Relaxed surfaces of SiNi2GaAl (P3m1)

Miller indices refer to the conventional cell with roughly a = 3.9 Å, c = 4.9 Å. A slab's termination, or an adsorbate's site, needn't be the most stable one. Unless it was free, the lattice is the bulk crystal's, which may come from another functional.

A (01-11) slab (3 Al, 3 Ga, 6 Ni and 3 Si atoms), relaxed in RPBE with the first 8 atoms held:
15
Lattice="3.9742 0 0 -1.9871 6.068 0 0 0 21.3937" pbc="T T F"
Ga 1.986 3.468 5.871
Ni -0.001 4.896 6.157
Si -0.001 0.055 6.552
Ni 1.987 1.241 7.124
Al 0 2.729 7.43
Ga 0 5.225 8.575
Ni 0 0.71 8.898
Si 1.987 1.979 9.417
Ni 0 3.155 9.967
Al 1.987 4.696 10.309
Ga 0.001 1.128 11.461
Ni 1.988 2.647 11.764
Si 0 3.867 12.302
Ni 1.987 5.054 12.703
Al 1.988 0.405 12.995

A (01-11) slab with C added as an adsorbate (6 Al, 1 C, 6 Ga, 12 Ni and 6 Si atoms), relaxed in RPBE with the first 16 atoms held:
31
Lattice="1.9871 6.068 0 -7.9483 0 0 0 0 21.3937" pbc="T T F"
Ga -5.962 3.468 5.871
Ga -1.988 3.468 5.871
Ni -3.975 4.896 6.157
Ni -0.001 4.896 6.157
Si -3.975 0.055 6.552
Si -0.001 0.055 6.552
Ni -5.962 1.241 7.124
Ni -1.988 1.241 7.124
Al -3.975 2.729 7.43
Al 0 2.729 7.43
Ga -3.974 5.225 8.575
Ga 0 5.225 8.575
Ni -3.974 0.71 8.898
Ni 0 0.71 8.898
Si -5.961 1.979 9.417
Si -1.987 1.979 9.417
Ni -3.964 3.159 9.971
Ni -0.011 3.158 9.97
Al -5.946 4.664 10.31
Al -2.006 4.714 10.329
Ga 0.033 1.069 11.388
Ga -3.984 1.135 11.455
Ni -5.939 2.633 11.747
Ni -2.01 2.675 11.744
Si 0.015 3.617 12.348
Si -3.986 3.984 12.291
Ni -6.046 5.115 12.742
Ni -1.903 5.121 12.754
Al -5.962 0.418 13.046
Al -1.96 0.819 13.175
C -0.01 5.014 13.482

A (01-11) slab with C added as an adsorbate (6 Al, 1 C, 6 Ga, 12 Ni and 6 Si atoms), relaxed in RPBE with the first 16 atoms held:
31
Lattice="1.9871 6.068 0 -7.9483 0 0 0 0 21.3937" pbc="T T F"
Al -5.961 0.418 5.9
Al -1.986 0.418 5.9
Ni -5.961 5.068 6.183
Ni -1.987 5.068 6.183
Si -3.974 3.88 6.585
Si 0 3.88 6.585
Ni -5.961 2.663 7.13
Ni -1.987 2.663 7.13
Ga -3.974 1.147 7.43
Ga 0.001 1.147 7.43
Al -5.961 4.715 8.575
Al -1.987 4.715 8.575
Ni -3.974 3.187 8.915
Ni 0 3.187 8.915
Si -5.961 1.979 9.476
Si -1.987 1.979 9.476
Ni -3.986 0.742 9.97
Ni 0.015 0.735 9.974
Ga -3.955 5.23 10.314
Ga -0.015 5.271 10.292
Al -0.039 2.794 11.41
Al -3.949 2.741 11.454
Ni -2.006 1.256 11.749
Ni -5.944 1.222 11.759
Si -1.97 5.982 12.286
Si -0.019 0.263 12.355
Ni 0.1 4.846 12.749
Ni -4.071 4.844 12.759
Ga -1.988 3.457 13.131
Ga -5.964 3.021 13.246
C -5.953 4.92 13.486

A (01-11) slab with O added as an adsorbate (6 Al, 6 Ga, 12 Ni, 1 O and 6 Si atoms), relaxed in RPBE with the first 16 atoms held:
31
Lattice="1.9871 6.068 0 -7.9483 0 0 0 0 21.3937" pbc="T T F"
Ga -5.962 3.468 5.871
Ga -1.988 3.468 5.871
Ni -3.975 4.896 6.157
Ni -0.001 4.896 6.157
Si -3.975 0.055 6.552
Si -0.001 0.055 6.552
Ni -5.962 1.241 7.124
Ni -1.988 1.241 7.124
Al -3.975 2.729 7.43
Al 0 2.729 7.43
Ga -3.974 5.225 8.575
Ga 0 5.225 8.575
Ni -3.974 0.71 8.898
Ni 0 0.71 8.898
Si -5.961 1.979 9.417
Si -1.987 1.979 9.417
Ni -3.953 3.117 10.033
Ni -0.024 3.187 9.951
Al -5.951 4.645 10.28
Al -1.988 4.756 10.38
Ga -0.028 1.073 11.269
Ga -3.973 1.158 11.748
Ni -6.003 2.591 11.742
Ni -1.965 2.666 11.792
Si -3.919 3.946 12.314
Si -0.023 3.89 12.322
Ni -5.952 4.91 12.633
Ni -1.95 5.108 12.805
Al -6.357 0.59 13.28
Al -1.614 0.568 13.292
O -0.006 0.413 14.176

A (01-11) slab with O added as an adsorbate (6 Al, 6 Ga, 12 Ni, 1 O and 6 Si atoms), relaxed in RPBE with the first 16 atoms held:
31
Lattice="1.9871 6.068 0 -7.9483 0 0 0 0 21.3937" pbc="T T F"
Ga -5.962 3.468 5.871
Ga -1.988 3.468 5.871
Ni -3.975 4.896 6.157
Ni -0.001 4.896 6.157
Si -3.975 0.055 6.552
Si -0.001 0.055 6.552
Ni -5.962 1.241 7.124
Ni -1.988 1.241 7.124
Al -3.975 2.729 7.43
Al 0 2.729 7.43
Ga -3.974 5.225 8.575
Ga 0 5.225 8.575
Ni -3.974 0.71 8.898
Ni 0 0.71 8.898
Si -5.961 1.979 9.417
Si -1.987 1.979 9.417
Ni -3.963 3.132 9.988
Ni -0.013 3.16 9.991
Al -5.958 4.674 10.297
Al -1.991 4.695 10.308
Ga -4.015 1.113 11.436
Ga 0.047 1.078 11.391
Ni -5.979 2.672 11.787
Ni -1.965 2.663 11.806
Si -3.976 3.86 12.305
Si 0.008 3.724 12.43
Ni -5.854 5.082 12.683
Ni -2.097 5.085 12.687
Al -1.968 0.563 13.002
Al -5.97 0.484 13.068
O -0.001 4.943 13.71

A (01-11) slab (6 Al, 6 Ga, 12 Ni and 6 Si atoms), relaxed in RPBE with the first 16 atoms held:
30
Lattice="1.9871 6.068 0 -7.9483 0 0 0 0 21.3937" pbc="T T F"
Ga -5.962 3.468 5.871
Ga -1.988 3.468 5.871
Ni -3.975 4.896 6.157
Ni -0.001 4.896 6.157
Si -3.975 0.055 6.552
Si -0.001 0.055 6.552
Ni -5.962 1.241 7.124
Ni -1.988 1.241 7.124
Al -3.975 2.729 7.43
Al 0 2.729 7.43
Ga -3.974 5.225 8.575
Ga 0 5.225 8.575
Ni -3.974 0.71 8.898
Ni 0 0.71 8.898
Si -5.961 1.979 9.417
Si -1.987 1.979 9.417
Ni -3.973 3.153 9.966
Ni 0.001 3.153 9.967
Al -5.96 4.696 10.31
Al -1.986 4.696 10.31
Ga -3.975 1.131 11.461
Ga -0.001 1.13 11.461
Ni -5.963 2.648 11.765
Ni -1.989 2.648 11.765
Si -3.975 3.871 12.301
Si 0 3.871 12.301
Ni -5.96 5.054 12.701
Ni -1.987 5.054 12.702
Al -5.961 0.405 12.991
Al -1.987 0.404 12.991
